Relaxed structures from a DFT study of these cases:
- the reaction C6H4N3* + H2 → benzotriazole + H* at a full inhibitor layer of benzotriazole (bound by benzotriazole + OH* → C6H4N3* + H2O; 2.1 per nm²) on amorphous SiO2 with 4.1 OH per nm²
- H2 adsorbed on a full inhibitor layer of benzotriazole (bound by benzotriazole + OH* → C6H4N3* + H2O; 2.1 per nm²) on amorphous SiO2 with 4.1 OH per nm²

They can include metastable forms and reference structures, such as a clean host or a free molecule. Learned potentials proposed many of the starting structures, and made any amorphous part.

A slab (C18H21N9O57Si29), relaxed in r2SCAN+rVV10 with the first 34 atoms held:
134
Lattice="12.0481 0 0 -0.1842 12.0409 0 0 0 30" pbc="T T F"
H 6.495 8.504 6
H 1.397 2.37 6.221
H 5.891 4.253 6.189
H 11.44 11.547 6.235
O 0.269 11.591 6.618
O 0.771 2.226 6.933
O 8.161 3.645 7.092
H 10.633 4.226 7.212
Si 6.606 3.958 7.436
Si 6.571 8.685 7.449
Si 0.771 0.764 7.654
O 7.192 10.182 7.744
H 2.94 4.14 7.884
Si 9.444 3.98 8.027
O 5.941 2.668 8.148
O 7.549 7.546 8.092
O 5.076 8.57 8.086
O 2.237 0.405 8.21
O 6.488 5.182 8.481
O 9.145 0.083 8.704
O 11.695 0.874 8.784
O 9.067 5.368 8.81
O 3.884 10.753 8.875
O 9.703 2.679 8.951
Si 7.654 6.183 8.968
Si 7.948 10.878 9.001
Si 3.326 0.06 9.346
Si 10.2 1.178 9.301
Si 4.285 9.267 9.312
O 8.806 9.659 9.647
O 2.968 8.441 9.835
O 6.863 11.426 10.101
O 5.329 9.28 10.562
O 2.308 11.819 10.685
Si 3.009 4.298 9.332
O 3.002 5.894 9.478
O 4.468 1.164 9.654
Si 5.363 2.512 9.673
O 4.38 3.746 9.986
O 1.79 3.61 10.152
O 7.305 6.46 10.52
Si 2.851 7.027 10.587
O 6.504 2.596 10.837
O 10.348 1.119 10.899
Si 9.217 9.476 11.206
O 1.416 6.799 11.324
O 10.708 9.997 11.468
O 11.716 3.322 11.555
O 4.137 7.038 11.59
Si 1.29 3.326 11.671
O 9.028 7.96 11.719
Si 7.118 11.469 11.714
O 8.997 3.189 11.759
Si 10.427 2.407 11.89
Si 7.667 7.11 11.942
Si 4.968 8.411 11.92
Si 7.585 2.412 12.042
Si 2.008 0.302 12.134
O 7.966 0.843 12.077
O 8.199 10.349 12.083
O 1.951 1.931 12.191
O 0.332 11.807 12.365
O 6.412 7.98 12.512
O 1.729 4.574 12.65
O 5.888 11.252 12.739
Si 1.221 6.116 12.788
Si 11.421 10.597 12.787
O 3.969 9.261 12.861
O 7.99 5.98 13.046
O 0.229 9.342 13.349
O 2.772 11.65 13.254
O 10.677 1.859 13.369
O 11.766 6.072 13.448
O 7.107 2.719 13.558
O 1.958 7.203 13.76
O 10.334 11.247 13.821
Si 3.38 10.314 13.947
Si 10.316 0.71 14.416
Si 1.171 8.51 14.37
Si 6.02 11.203 14.396
Si 8.525 5.786 14.538
O 8.938 4.277 14.817
O 6.373 0.648 14.943
Si 7.428 1.866 14.943
Si 11.33 6.558 14.941
O 9.741 6.79 14.944
O 2.283 9.548 14.882
O 7.201 10.255 14.92
O 4.576 10.708 14.933
O 8.886 1.093 15.02
H 7.084 9.291 14.996
N 0.655 1.62 15.307
O 0.118 7.849 15.432
N 11.653 0.835 15.591
H 9.581 4.184 15.591
N 7.201 6.264 15.639
H 3.363 2.373 15.668
N 6.663 7.482 15.687
C 1.614 1.164 16.129
N 11.707 5.301 16.156
C 2.955 1.569 16.269
O 7.154 2.672 16.294
H 7.073 3.649 16.332
N 6.697 5.378 16.497
N 11.665 11.937 16.521
N 10.808 4.411 16.604
C 5.722 7.386 16.648
N 0.858 5.235 16.726
H 4.77 9.343 16.753
C 1.08 0.088 16.893
C 4.812 8.337 17.145
C 3.718 0.882 17.179
C 5.748 6.06 17.159
H 4.763 1.142 17.297
C 11.466 3.71 17.537
C 0.739 4.23 17.615
C 1.69 11.45 17.835
C 2.996 11.861 17.956
C 3.962 7.91 18.135
C 4.883 5.649 18.187
H 10.036 2.243 18.265
C 11.037 2.646 18.349
H 1.285 10.633 18.419
C 1.67 3.692 18.52
H 3.231 8.602 18.535
H 2.682 4.065 18.562
H 4.928 4.64 18.577
C 3.999 6.589 18.654
H 3.65 11.357 18.658
C 11.962 2.146 19.229
C 1.235 2.662 19.316
H 3.302 6.324 19.44
H 11.69 1.316 19.87
H 1.921 2.206 20.018

A slab (C18H23N9O57Si29), relaxed in r2SCAN+rVV10 with the first 34 atoms held:
136
Lattice="12.0481 0 0 -0.1842 12.0409 0 0 0 30" pbc="T T F"
H 6.495 8.504 6
H 1.397 2.37 6.221
H 5.891 4.253 6.189
H 11.44 11.547 6.235
O 0.269 11.591 6.618
O 0.771 2.226 6.933
O 8.161 3.645 7.092
H 10.633 4.226 7.212
Si 6.606 3.958 7.436
Si 6.571 8.685 7.449
Si 0.771 0.764 7.654
O 7.192 10.182 7.744
H 2.94 4.14 7.884
Si 9.444 3.98 8.027
O 5.941 2.668 8.148
O 7.549 7.546 8.092
O 5.076 8.57 8.086
O 2.237 0.405 8.21
O 6.488 5.182 8.481
O 9.145 0.083 8.704
O 11.695 0.874 8.784
O 9.067 5.368 8.81
O 3.884 10.753 8.875
O 9.703 2.679 8.951
Si 7.654 6.183 8.968
Si 7.948 10.878 9.001
Si 3.326 0.06 9.346
Si 10.2 1.178 9.301
Si 4.285 9.267 9.312
O 8.806 9.659 9.647
O 2.968 8.441 9.835
O 6.863 11.426 10.101
O 5.329 9.28 10.562
O 2.308 11.819 10.685
Si 3.006 4.298 9.333
O 2.992 5.894 9.484
O 4.466 1.166 9.654
Si 5.36 2.514 9.669
O 4.379 3.75 9.984
O 1.793 3.601 10.154
O 7.299 6.471 10.514
Si 2.849 7.029 10.591
O 6.506 2.598 10.823
O 10.356 1.122 10.899
Si 9.221 9.485 11.207
O 1.418 6.799 11.337
O 10.708 10.009 11.487
O 11.723 3.326 11.563
O 4.139 7.04 11.59
O 8.999 3.197 11.734
Si 1.297 3.322 11.675
O 9.033 7.967 11.712
Si 7.12 11.476 11.714
Si 10.426 2.415 11.882
Si 7.676 7.112 11.935
Si 4.974 8.41 11.922
Si 7.589 2.421 12.024
Si 2.016 0.295 12.14
O 7.968 0.851 12.071
O 8.199 10.354 12.085
O 1.952 1.925 12.197
O 0.345 11.794 12.396
O 6.417 7.972 12.521
O 1.75 4.57 12.65
O 5.895 11.258 12.744
Si 1.236 6.11 12.802
Si 11.414 10.599 12.816
O 3.982 9.258 12.87
O 8.027 5.971 13.013
O 2.791 11.648 13.254
O 10.652 1.869 13.363
O 0.197 9.331 13.393
O 7.102 2.741 13.532
O 11.794 6.04 13.488
O 1.97 7.208 13.765
O 10.326 11.265 13.843
Si 3.393 10.313 13.956
Si 10.297 0.733 14.423
Si 1.174 8.505 14.389
Si 6.022 11.237 14.401
Si 8.549 5.791 14.511
O 8.948 4.277 14.77
O 6.344 0.695 14.927
Si 7.411 1.903 14.925
O 9.762 6.786 14.944
O 2.285 9.554 14.882
O 4.589 10.713 14.939
O 8.868 1.125 15.031
Si 11.348 6.536 14.975
O 7.24 10.355 14.953
H 7.217 9.387 15.059
N 0.599 1.743 15.308
O 0.151 7.819 15.466
N 11.647 0.893 15.583
H 3.264 2.634 15.649
H 9.57 4.166 15.559
N 7.21 6.314 15.568
N 6.928 7.59 15.825
N 6.341 5.422 16.045
C 1.588 1.331 16.117
H 6.864 3.697 16.157
N 11.672 5.285 16.217
C 2.906 1.806 16.251
O 7.141 2.76 16.25
C 5.79 7.532 16.547
N 11.718 11.994 16.498
N 10.762 4.375 16.596
C 5.413 6.168 16.671
C 1.121 0.216 16.869
N 0.776 5.24 16.88
H 5.31 9.594 17.049
C 3.714 1.151 17.146
C 5.024 8.555 17.132
H 4.748 1.459 17.255
C 4.239 5.79 17.34
H 3.938 4.751 17.391
H 7.696 11.647 17.467
C 11.36 3.683 17.573
C 0.61 4.232 17.757
C 3.884 8.165 17.788
C 1.774 11.614 17.799
C 3.239 0.054 17.917
C 3.49 6.804 17.882
H 7.606 0.052 17.996
H 9.906 2.181 18.17
H 3.249 8.919 18.235
C 10.89 2.601 18.337
H 2.557 6.573 18.378
H 1.417 10.771 18.378
H 3.741 11.621 18.61
C 1.473 3.712 18.741
H 2.462 4.119 18.903
C 11.755 2.108 19.28
C 1 2.66 19.483
H 11.452 1.264 19.887
H 1.635 2.22 20.242

A slab (C18H23N9O57Si29), relaxed in r2SCAN+rVV10 with the first 34 atoms held:
136
Lattice="12.0481 0 0 -0.1842 12.0409 0 0 0 30" pbc="T T F"
H 6.495 8.504 6
H 1.397 2.37 6.221
H 5.891 4.253 6.189
H 11.44 11.547 6.235
O 0.269 11.591 6.618
O 0.771 2.226 6.933
O 8.161 3.645 7.092
H 10.633 4.226 7.212
Si 6.606 3.958 7.436
Si 6.571 8.685 7.449
Si 0.771 0.764 7.654
O 7.192 10.182 7.744
H 2.94 4.14 7.884
Si 9.444 3.98 8.027
O 5.941 2.668 8.148
O 7.549 7.546 8.092
O 5.076 8.57 8.086
O 2.237 0.405 8.21
O 6.488 5.182 8.481
O 9.145 0.083 8.704
O 11.695 0.874 8.784
O 9.067 5.368 8.81
O 3.884 10.753 8.875
O 9.703 2.679 8.951
Si 7.654 6.183 8.968
Si 7.948 10.878 9.001
Si 3.326 0.06 9.346
Si 10.2 1.178 9.301
Si 4.285 9.267 9.312
O 8.806 9.659 9.647
O 2.968 8.441 9.835
O 6.863 11.426 10.101
O 5.329 9.28 10.562
O 2.308 11.819 10.685
Si 3.006 4.299 9.332
O 2.996 5.894 9.48
O 4.466 1.165 9.653
Si 5.359 2.513 9.667
O 4.379 3.749 9.984
O 1.793 3.604 10.154
O 7.299 6.47 10.514
Si 2.85 7.028 10.589
O 6.508 2.599 10.818
O 10.355 1.121 10.899
Si 9.22 9.487 11.208
O 1.418 6.796 11.332
O 10.704 10.014 11.493
O 11.725 3.322 11.563
O 4.14 7.039 11.589
O 9 3.2 11.727
Si 1.299 3.322 11.675
O 9.032 7.968 11.713
Si 7.119 11.478 11.714
Si 10.426 2.416 11.88
Si 7.677 7.111 11.935
Si 4.975 8.409 11.922
Si 7.589 2.425 12.018
Si 2.016 0.295 12.141
O 7.965 0.854 12.073
O 8.196 10.355 12.085
O 1.957 1.925 12.196
O 0.343 11.799 12.397
O 6.418 7.969 12.522
O 1.75 4.571 12.651
O 5.892 11.258 12.742
Si 1.235 6.11 12.798
Si 11.408 10.608 12.822
O 3.984 9.255 12.872
O 8.033 5.968 13.011
O 2.789 11.645 13.253
O 10.64 1.877 13.366
O 0.19 9.341 13.403
O 7.1 2.754 13.523
O 11.792 6.041 13.481
O 1.966 7.212 13.758
O 10.319 11.277 13.846
Si 3.394 10.311 13.956
Si 10.283 0.744 14.428
Si 1.171 8.507 14.388
Si 6.018 11.247 14.399
Si 8.544 5.8 14.515
O 8.93 4.286 14.794
O 6.329 0.71 14.913
Si 7.396 1.918 14.918
O 9.763 6.79 14.942
O 2.286 9.552 14.883
O 4.59 10.713 14.938
O 8.853 1.143 15.037
Si 11.347 6.533 14.969
O 7.246 10.382 14.956
H 7.238 9.416 15.072
N 0.599 1.73 15.295
O 0.151 7.814 15.465
N 11.63 0.906 15.59
H 3.282 2.574 15.615
H 9.55 4.175 15.582
N 7.205 6.345 15.558
N 6.967 7.622 15.857
N 6.278 5.473 15.958
C 1.58 1.317 16.114
H 6.821 3.713 16.121
C 2.907 1.77 16.237
O 7.103 2.782 16.236
N 11.672 5.274 16.203
C 5.799 7.584 16.53
N 11.683 12.025 16.527
N 10.761 4.379 16.61
C 5.356 6.234 16.576
N 0.789 5.224 16.843
C 1.091 0.229 16.892
C 3.702 1.121 17.148
C 5.058 8.615 17.131
H 5.399 9.641 17.111
H 3.773 4.866 17.151
C 4.132 5.887 17.169
H 4.74 1.414 17.251
H 7.479 11.616 17.489
C 11.371 3.691 17.584
C 0.63 4.229 17.736
C 3.409 6.912 17.726
C 3.874 8.253 17.719
C 1.732 11.633 17.837
C 3.207 0.052 17.944
H 7.38 0.054 17.983
H 9.918 2.211 18.234
H 2.442 6.703 18.162
H 3.255 9.016 18.174
C 10.908 2.626 18.375
H 1.359 10.812 18.437
H 3.699 11.624 18.649
C 1.509 3.72 18.711
H 2.503 4.123 18.847
C 11.786 2.143 19.311
C 1.04 2.686 19.48
H 11.487 1.313 19.939
H 1.684 2.254 20.237

A slab (C18H21N9O57Si29), relaxed in r2SCAN+rVV10 with the first 34 atoms held:
134
Lattice="12.0481 0 0 -0.1842 12.0409 0 0 0 30" pbc="T T F"
H 6.495 8.504 6
H 1.397 2.37 6.221
H 5.891 4.253 6.189
H 11.44 11.547 6.235
O 0.269 11.591 6.618
O 0.771 2.226 6.933
O 8.161 3.645 7.092
H 10.633 4.226 7.212
Si 6.606 3.958 7.436
Si 6.571 8.685 7.449
Si 0.771 0.764 7.654
O 7.192 10.182 7.744
H 2.94 4.14 7.884
Si 9.444 3.98 8.027
O 5.941 2.668 8.148
O 7.549 7.546 8.092
O 5.076 8.57 8.086
O 2.237 0.405 8.21
O 6.488 5.182 8.481
O 9.145 0.083 8.704
O 11.695 0.874 8.784
O 9.067 5.368 8.81
O 3.884 10.753 8.875
O 9.703 2.679 8.951
Si 7.654 6.183 8.968
Si 7.948 10.878 9.001
Si 3.326 0.06 9.346
Si 10.2 1.178 9.301
Si 4.285 9.267 9.312
O 8.806 9.659 9.647
O 2.968 8.441 9.835
O 6.863 11.426 10.101
O 5.329 9.28 10.562
O 2.308 11.819 10.685
Si 3.006 4.298 9.334
O 2.991 5.894 9.485
O 4.465 1.166 9.653
Si 5.36 2.514 9.669
O 4.379 3.75 9.984
O 1.793 3.601 10.155
O 7.298 6.47 10.514
Si 2.848 7.029 10.592
O 6.505 2.597 10.826
O 10.356 1.122 10.898
Si 9.221 9.485 11.207
O 1.418 6.8 11.339
O 10.708 10.008 11.487
O 11.722 3.326 11.563
O 4.139 7.04 11.59
O 8.997 3.197 11.733
Si 1.296 3.322 11.676
O 9.033 7.966 11.711
Si 7.121 11.475 11.714
Si 10.425 2.416 11.881
Si 7.676 7.112 11.934
Si 4.974 8.41 11.922
Si 7.589 2.419 12.025
Si 2.016 0.295 12.14
O 7.97 0.849 12.07
O 8.199 10.352 12.084
O 1.952 1.925 12.197
O 0.344 11.795 12.395
O 6.418 7.971 12.52
O 1.749 4.57 12.651
O 5.895 11.258 12.744
Si 1.235 6.109 12.804
Si 11.416 10.598 12.816
O 3.984 9.257 12.872
O 8.026 5.969 13.012
O 2.788 11.647 13.255
O 10.649 1.868 13.361
O 0.202 9.332 13.389
O 7.106 2.734 13.535
O 11.793 6.04 13.489
O 1.969 7.206 13.768
O 10.329 11.263 13.844
Si 3.394 10.313 13.957
Si 10.305 0.731 14.423
Si 1.175 8.505 14.389
Si 6.026 11.229 14.401
Si 8.548 5.788 14.511
O 8.949 4.275 14.77
O 6.359 0.683 14.932
Si 7.421 1.896 14.928
O 9.759 6.786 14.943
O 2.287 9.552 14.883
O 7.238 10.336 14.945
O 4.589 10.716 14.939
O 8.88 1.125 15.041
Si 11.345 6.539 14.976
H 7.207 9.37 15.06
N 0.598 1.775 15.297
O 0.147 7.823 15.464
N 11.669 0.896 15.566
H 3.24 2.73 15.633
H 9.577 4.163 15.555
N 7.205 6.308 15.566
N 6.914 7.583 15.817
C 1.604 1.375 16.091
N 6.347 5.412 16.052
C 2.91 1.883 16.222
H 6.872 3.689 16.162
N 11.671 5.29 16.22
O 7.146 2.751 16.254
C 5.78 7.519 16.544
N 11.773 11.989 16.463
N 10.768 4.369 16.588
C 5.415 6.152 16.678
C 1.171 0.236 16.828
N 0.772 5.252 16.887
H 5.284 9.579 17.037
C 3.742 1.234 17.1
C 5.008 8.539 17.129
H 4.768 1.568 17.208
H 3.96 4.726 17.418
C 4.249 5.768 17.359
C 11.368 3.676 17.564
C 1.849 11.641 17.74
C 0.612 4.236 17.757
C 3.878 8.142 17.796
C 3.302 0.113 17.856
C 3.497 6.779 17.902
H 9.929 2.152 18.141
H 3.24 8.893 18.246
C 10.908 2.581 18.315
H 1.519 10.78 18.308
H 2.571 6.543 18.409
H 3.821 11.686 18.536
C 1.477 3.717 18.739
H 2.46 4.132 18.91
C 11.776 2.086 19.254
C 1.015 2.649 19.467
H 11.482 1.23 19.849
H 1.652 2.208 20.222

A slab (C18H21N9O57Si29), relaxed in r2SCAN+rVV10 with the first 34 atoms held:
134
Lattice="12.0481 0 0 -0.1842 12.0409 0 0 0 30" pbc="T T F"
H 6.495 8.504 6
H 1.397 2.37 6.221
H 5.891 4.253 6.189
H 11.44 11.547 6.235
O 0.269 11.591 6.618
O 0.771 2.226 6.933
O 8.161 3.645 7.092
H 10.633 4.226 7.212
Si 6.606 3.958 7.436
Si 6.571 8.685 7.449
Si 0.771 0.764 7.654
O 7.192 10.182 7.744
H 2.94 4.14 7.884
Si 9.444 3.98 8.027
O 5.941 2.668 8.148
O 7.549 7.546 8.092
O 5.076 8.57 8.086
O 2.237 0.405 8.21
O 6.488 5.182 8.481
O 9.145 0.083 8.704
O 11.695 0.874 8.784
O 9.067 5.368 8.81
O 3.884 10.753 8.875
O 9.703 2.679 8.951
Si 7.654 6.183 8.968
Si 7.948 10.878 9.001
Si 3.326 0.06 9.346
Si 10.2 1.178 9.301
Si 4.285 9.267 9.312
O 8.806 9.659 9.647
O 2.968 8.441 9.835
O 6.863 11.426 10.101
O 5.329 9.28 10.562
O 2.308 11.819 10.685
Si 3.013 4.304 9.332
O 3.01 5.899 9.474
O 4.467 1.165 9.654
Si 5.361 2.513 9.671
O 4.383 3.75 9.984
O 1.799 3.62 10.16
O 7.322 6.452 10.524
Si 2.853 7.028 10.586
O 6.501 2.593 10.837
O 10.358 1.122 10.898
Si 9.208 9.481 11.21
O 1.412 6.796 11.311
O 10.686 10.036 11.476
O 11.726 3.324 11.551
O 4.135 7.039 11.591
O 9 3.211 11.711
Si 1.299 3.334 11.678
O 9.026 7.97 11.733
Si 7.112 11.491 11.704
Si 10.424 2.425 11.866
Si 4.974 8.406 11.924
Si 7.602 2.425 12.023
Si 7.672 7.094 11.954
Si 2.025 0.308 12.141
O 7.987 0.853 12.058
O 8.179 10.353 12.1
O 1.965 1.939 12.195
O 0.34 11.831 12.394
O 6.423 7.98 12.505
O 1.716 4.586 12.662
O 5.872 11.307 12.718
Si 1.206 6.13 12.782
Si 11.417 10.622 12.792
O 3.983 9.268 12.861
O 8.007 5.972 13.063
O 0.214 9.358 13.34
O 2.796 11.656 13.255
O 10.615 1.899 13.36
O 11.75 6.1 13.44
O 7.167 2.727 13.551
O 1.946 7.224 13.742
O 10.312 11.27 13.825
Si 3.401 10.316 13.956
H 7.976 10.159 14.3
Si 10.316 0.744 14.415
Si 1.17 8.534 14.36
Si 6.008 11.233 14.372
Si 8.423 5.96 14.615
O 7.184 10.24 14.839
O 6.333 0.678 14.944
Si 7.418 1.86 14.93
Si 11.307 6.608 14.926
O 9.732 6.873 14.928
O 2.279 9.571 14.867
O 4.602 10.695 14.941
O 8.877 1.083 15.037
O 8.711 4.47 15.119
N 0.584 1.839 15.272
N 5.858 6.305 15.298
O 0.118 7.882 15.423
N 11.696 0.91 15.524
N 7.114 6.705 15.532
H 3.196 2.887 15.594
H 9.508 4.366 15.751
C 1.63 1.434 16.009
H 3.096 6.302 15.972
C 2.92 1.986 16.129
N 11.686 5.361 16.147
H 7.462 3.61 16.198
C 5.155 6.954 16.243
O 7.103 2.714 16.257
N -0.181 11.964 16.357
C 3.781 6.918 16.537
N 10.831 4.422 16.573
N 7.303 7.548 16.55
C 1.266 0.239 16.694
N 0.826 5.354 16.739
C 3.803 1.321 16.939
H 4.813 1.696 17.045
C 6.057 7.739 17.017
C 11.506 3.751 17.518
C 2.003 11.616 17.525
C 3.438 0.131 17.627
C 0.747 4.344 17.624
C 3.353 7.692 17.586
H 2.301 7.687 17.847
H 1.74 10.694 18.028
C 5.595 8.537 18.08
H 10.158 2.192 18.216
H 4.008 11.676 18.228
C 11.132 2.655 18.312
C 4.248 8.499 18.341
C 1.695 3.864 18.544
H 2.677 4.314 18.618
H 6.28 9.143 18.659
C 0.029 2.199 19.197
H 3.847 9.091 19.155
C 1.313 2.798 19.316
H 11.846 1.346 19.822
H 2.011 2.379 20.03

A slab (C12H18N6O57Si29), relaxed in r2SCAN+rVV10 with the first 34 atoms held:
122
Lattice="12.0481 0 0 -0.1842 12.0409 0 0 0 30" pbc="T T F"
H 6.495 8.504 6
H 1.397 2.37 6.221
H 5.891 4.253 6.189
H 11.44 11.547 6.235
O 0.269 11.591 6.618
O 0.771 2.226 6.933
O 8.161 3.645 7.092
H 10.633 4.226 7.212
Si 6.606 3.958 7.436
Si 6.571 8.685 7.449
Si 0.771 0.764 7.654
O 7.192 10.182 7.744
H 2.94 4.14 7.884
Si 9.444 3.98 8.027
O 5.941 2.668 8.148
O 7.549 7.546 8.092
O 5.076 8.57 8.086
O 2.237 0.405 8.21
O 6.488 5.182 8.481
O 9.145 0.083 8.704
O 11.695 0.874 8.784
O 9.067 5.368 8.81
O 3.884 10.753 8.875
O 9.703 2.679 8.951
Si 7.654 6.183 8.968
Si 7.948 10.878 9.001
Si 3.326 0.06 9.346
Si 10.2 1.178 9.301
Si 4.285 9.267 9.312
O 8.806 9.659 9.647
O 2.968 8.441 9.835
O 6.863 11.426 10.101
O 5.329 9.28 10.562
O 2.308 11.819 10.685
Si 3.013 4.302 9.332
O 3.01 5.897 9.47
O 4.47 1.165 9.656
Si 5.365 2.514 9.675
O 4.385 3.75 9.985
O 1.802 3.613 10.162
O 7.324 6.43 10.533
Si 2.849 7.026 10.584
O 6.503 2.603 10.848
O 10.352 1.105 10.899
Si 9.206 9.468 11.208
O 1.41 6.793 11.305
O 10.699 9.989 11.46
O 11.731 3.297 11.556
O 4.131 7.038 11.589
O 9.02 3.202 11.708
Si 1.302 3.325 11.68
O 9.009 7.96 11.729
Si 7.113 11.489 11.704
Si 10.433 2.4 11.877
Si 4.962 8.411 11.919
Si 7.615 2.433 12.027
Si 7.658 7.083 11.965
Si 2.016 0.3 12.141
O 7.973 0.856 12.067
O 8.19 10.359 12.095
O 1.968 1.93 12.198
O 0.328 11.819 12.366
O 6.408 7.989 12.496
O 1.703 4.581 12.66
O 5.869 11.3 12.713
Si 1.193 6.126 12.775
Si 11.431 10.59 12.768
O 3.971 9.268 12.857
O 7.949 6.022 13.146
O 0.253 9.35 13.328
O 2.771 11.639 13.263
O 10.621 1.867 13.373
O 11.725 6.124 13.395
O 7.234 2.76 13.569
O 1.953 7.2 13.742
O 10.312 11.222 13.791
Si 3.387 10.305 13.962
H 7.983 10.229 14.32
Si 10.307 0.686 14.4
Si 1.177 8.505 14.363
Si 5.993 11.253 14.367
Si 8.181 6.386 14.728
O 7.181 10.277 14.849
O 6.293 0.713 14.916
Si 7.438 1.842 14.926
Si 11.246 6.627 14.874
O 9.7 6.99 14.874
O 2.291 9.536 14.887
O 4.595 10.699 14.937
O 8.851 0.987 14.997
H 7.221 7.406 15.148
N 0.628 1.615 15.305
O 0.111 7.855 15.406
N 11.638 0.803 15.561
H 3.309 2.421 15.729
O 8.119 5.081 15.672
H 9.026 4.782 16.006
C 1.583 1.159 16.13
H 7.378 3.684 16.12
N 11.515 5.326 16.059
O 7.245 2.721 16.245
C 2.911 1.593 16.303
N 10.561 4.471 16.456
N 11.657 11.886 16.472
N 0.644 5.19 16.657
C 1.06 0.057 16.866
C 3.669 0.908 17.217
H 4.704 1.192 17.366
C 11.16 3.72 17.395
C 0.452 4.179 17.523
C 1.668 11.418 17.809
C 2.959 11.858 17.963
H 9.65 2.304 18.061
C 10.664 2.664 18.178
H 1.277 10.576 18.365
C 1.33 3.605 18.46
H 2.35 3.952 18.555
H 3.613 11.352 18.662
C 11.542 2.117 19.081
C 0.828 2.585 19.226
H 11.215 1.291 19.701
H 1.467 2.101 19.954
